Relaxed surfaces of Ga5Mo16B16Al7 (Cmm2)

Miller indices refer to the conventional cell with roughly a = 6.2 Å, b = 6.4 Å, c = 25.1 Å. A slab's termination, or an adsorbate's site, needn't be the most stable one. Unless it was free, the lattice is the bulk crystal's, which may come from another functional.

A (001) slab (7 Al, 16 B, 5 Ga and 16 Mo atoms), relaxed in RPBE with the first 22 atoms held:
44
Lattice="4.4981 0 0 -0.1221 4.4964 0 0 0 38.5745" pbc="T T F"
Ga 1.094 1.124 5.949
Ga 3.282 3.372 5.949
Mo 3.343 1.124 7.655
Mo 1.033 3.372 7.655
B 1.094 1.124 8.389
B 3.282 3.372 8.389
B 0 0 9.328
B 2.188 2.248 9.328
Mo 2.249 0 10.125
Mo -0.061 2.248 10.125
Al 0 0 11.664
Al 2.188 2.248 11.664
Al 2.249 0 13.123
Al -0.061 2.248 13.123
Mo 0 0 14.684
Mo 2.188 2.248 14.685
B 2.249 0 15.446
B -0.061 2.248 15.446
B 3.343 1.124 16.418
B 1.033 3.372 16.418
Mo 1.093 1.123 17.156
Mo 3.283 3.373 17.156
Mo 3.343 1.124 18.924
Mo 1.033 3.372 18.924
B 1.093 1.123 19.667
B 3.283 3.373 19.667
B 0 0 20.622
B 2.188 2.248 20.639
Mo 2.249 0 21.393
Mo -0.061 2.248 21.393
Ga 0 0 22.989
Al 2.188 2.248 22.957
Al 2.249 0 24.415
Al -0.061 2.248 24.415
Mo 2.188 2.248 25.94
Mo 0 0 25.967
B 2.249 0 26.751
B -0.061 2.248 26.751
B 3.344 1.123 27.691
B 1.032 3.373 27.691
Mo 1.096 1.126 28.424
Mo 3.28 3.371 28.424
Ga 3.344 1.123 30.131
Ga 1.032 3.373 30.131

A (001) slab with CO added as an adsorbate (14 Al, 32 B, 1 C, 10 Ga, 32 Mo and 1 O atoms), relaxed in RPBE with the first 44 atoms held:
90
Lattice="4.376 4.4964 0 -4.6202 4.4964 0 0 0 38.5745" pbc="T T F"
Ga 1.094 1.124 5.949
Ga -1.216 3.372 5.949
Ga 3.282 3.372 5.949
Ga 0.972 5.621 5.949
Mo -1.155 1.124 7.655
Mo -3.465 3.372 7.655
Mo 1.033 3.372 7.655
Mo -1.277 5.621 7.655
B 1.094 1.124 8.389
B -1.216 3.372 8.389
B 3.282 3.372 8.389
B 0.972 5.621 8.389
B 0 0 9.328
B -2.31 2.248 9.328
B 2.188 2.248 9.328
B -0.122 4.496 9.328
Mo -0.061 2.248 10.125
Mo -2.371 4.496 10.125
Mo 2.127 4.496 10.125
Mo -0.183 6.745 10.125
Al 0 0 11.664
Al -2.31 2.248 11.664
Al 2.188 2.248 11.664
Al -0.122 4.496 11.664
Al -0.061 2.248 13.123
Al -2.371 4.496 13.123
Al 2.127 4.496 13.123
Al -0.183 6.745 13.123
Mo 0 0 14.684
Mo -2.31 2.248 14.685
Mo 2.188 2.248 14.685
Mo -0.122 4.496 14.684
B -0.061 2.248 15.446
B -2.371 4.496 15.446
B 2.127 4.496 15.446
B -0.183 6.745 15.446
B -1.155 1.124 16.418
B -3.465 3.372 16.418
B 1.033 3.372 16.418
B -1.277 5.621 16.418
Mo 1.093 1.123 17.156
Mo -1.215 3.373 17.156
Mo 3.283 3.373 17.156
Mo 0.971 5.62 17.156
Mo -1.155 1.123 18.927
Mo -3.465 3.371 18.928
Mo 1.034 3.372 18.927
Mo -1.277 5.62 18.928
B -1.214 3.372 19.667
B -3.527 5.618 19.667
B 0.971 5.618 19.667
B -1.336 7.869 19.667
B -2.309 2.247 20.64
B -4.619 4.495 20.623
B -0.121 4.495 20.623
B -2.431 6.743 20.64
Mo -0.06 2.246 21.393
Mo -2.37 4.494 21.395
Mo 2.128 4.495 21.394
Mo -0.182 6.743 21.395
Al -2.307 2.245 22.958
Ga -4.62 4.496 22.989
Ga -0.12 4.493 22.989
Al -2.432 6.743 22.958
Al -0.059 2.245 24.416
Al -2.37 4.493 24.413
Al 2.128 4.493 24.415
Al -0.182 6.742 24.412
Mo -2.307 2.247 25.939
Mo -2.432 6.739 25.939
Mo -4.616 4.495 25.966
Mo -0.123 4.491 25.967
B -0.181 6.741 26.74
B -0.06 2.245 26.766
B -2.369 4.493 26.761
B 2.129 4.493 26.752
B -1.149 1.123 27.694
B -3.464 3.371 27.674
B 1.029 3.367 27.693
B -1.275 5.615 27.676
Mo 3.274 3.375 28.425
Mo 0.985 5.61 28.427
Mo 1.093 1.126 28.452
Mo -1.213 3.364 28.453
Ga -1.256 5.634 30.057
Ga 0.893 7.849 30.058
Ga 1.076 3.404 30.27
Ga 3.188 5.575 30.275
C 2.108 4.512 31.937
O 2.062 4.554 33.111

A (001) slab (14 Al, 32 B, 10 Ga and 32 Mo atoms), relaxed in RPBE with the first 44 atoms held:
88
Lattice="4.376 4.4964 0 -4.6202 4.4964 0 0 0 38.5745" pbc="T T F"
Ga -1.154 1.123 5.948
Ga -3.466 3.373 5.948
Ga 1.032 3.373 5.948
Ga -1.277 5.62 5.948
Mo 1.096 1.126 7.656
Mo -1.218 3.371 7.656
Mo 3.28 3.371 7.656
Mo 0.974 5.622 7.656
B -1.154 1.123 8.388
B -3.466 3.373 8.388
B 1.032 3.373 8.388
B -1.276 5.619 8.388
B -0.061 2.248 9.329
B -2.371 4.496 9.329
B 2.127 4.496 9.329
B -0.183 6.745 9.329
Mo 0 0 10.112
Mo -2.31 2.248 10.137
Mo 2.188 2.248 10.137
Mo -0.122 4.496 10.112
Al -0.061 2.248 11.668
Al -2.371 4.496 11.668
Al 2.127 4.496 11.668
Al -0.183 6.745 11.668
Ga 0 0 13.09
Al -2.31 2.248 13.121
Al 2.188 2.248 13.121
Ga -0.122 4.496 13.09
Mo -0.061 2.248 14.68
Mo -2.371 4.496 14.68
Mo 2.127 4.496 14.68
Mo -0.183 6.745 14.68
B -2.31 2.248 15.436
B 2.188 2.248 15.436
B 0 0 15.453
B -0.122 4.496 15.453
B 1.093 1.123 16.408
B -1.215 3.374 16.408
B 3.283 3.374 16.408
B 0.971 5.619 16.408
Mo -1.155 1.124 17.148
Mo -3.465 3.372 17.148
Mo 1.033 3.372 17.148
Mo -1.278 5.621 17.148
Mo 1.093 1.123 18.92
Mo -1.215 3.373 18.92
Mo 3.283 3.373 18.92
Mo 0.971 5.62 18.92
B -1.155 1.124 19.657
B -3.465 3.373 19.657
B 1.033 3.373 19.657
B -1.277 5.62 19.657
B -0.061 2.248 20.629
B -2.371 4.496 20.629
B 2.127 4.497 20.629
B -0.183 6.745 20.629
Mo 0 0 21.39
Mo -2.31 2.248 21.388
Mo 2.188 2.248 21.388
Mo -0.122 4.497 21.39
Al -0.061 2.248 22.953
Al -2.372 4.497 22.953
Al 2.127 4.497 22.953
Al -0.183 6.745 22.953
Al 0 0 24.416
Al -2.31 2.249 24.416
Al 2.188 2.249 24.416
Al -0.122 4.497 24.415
Mo -0.061 2.249 25.952
Mo -2.371 4.497 25.952
Mo 2.126 4.497 25.952
Mo -0.183 6.745 25.952
B 0 0.001 26.753
B -2.31 2.249 26.753
B 2.188 2.249 26.754
B -0.122 4.497 26.753
B 1.094 1.125 27.685
B -1.217 3.373 27.685
B 3.282 3.373 27.684
B 0.971 5.621 27.685
Mo -1.156 1.125 28.426
Mo -3.466 3.373 28.426
Mo 1.032 3.373 28.427
Mo -1.277 5.621 28.426
Ga 1.094 1.124 30.128
Ga -1.217 3.372 30.125
Ga 3.283 3.372 30.126
Ga 0.973 5.622 30.126
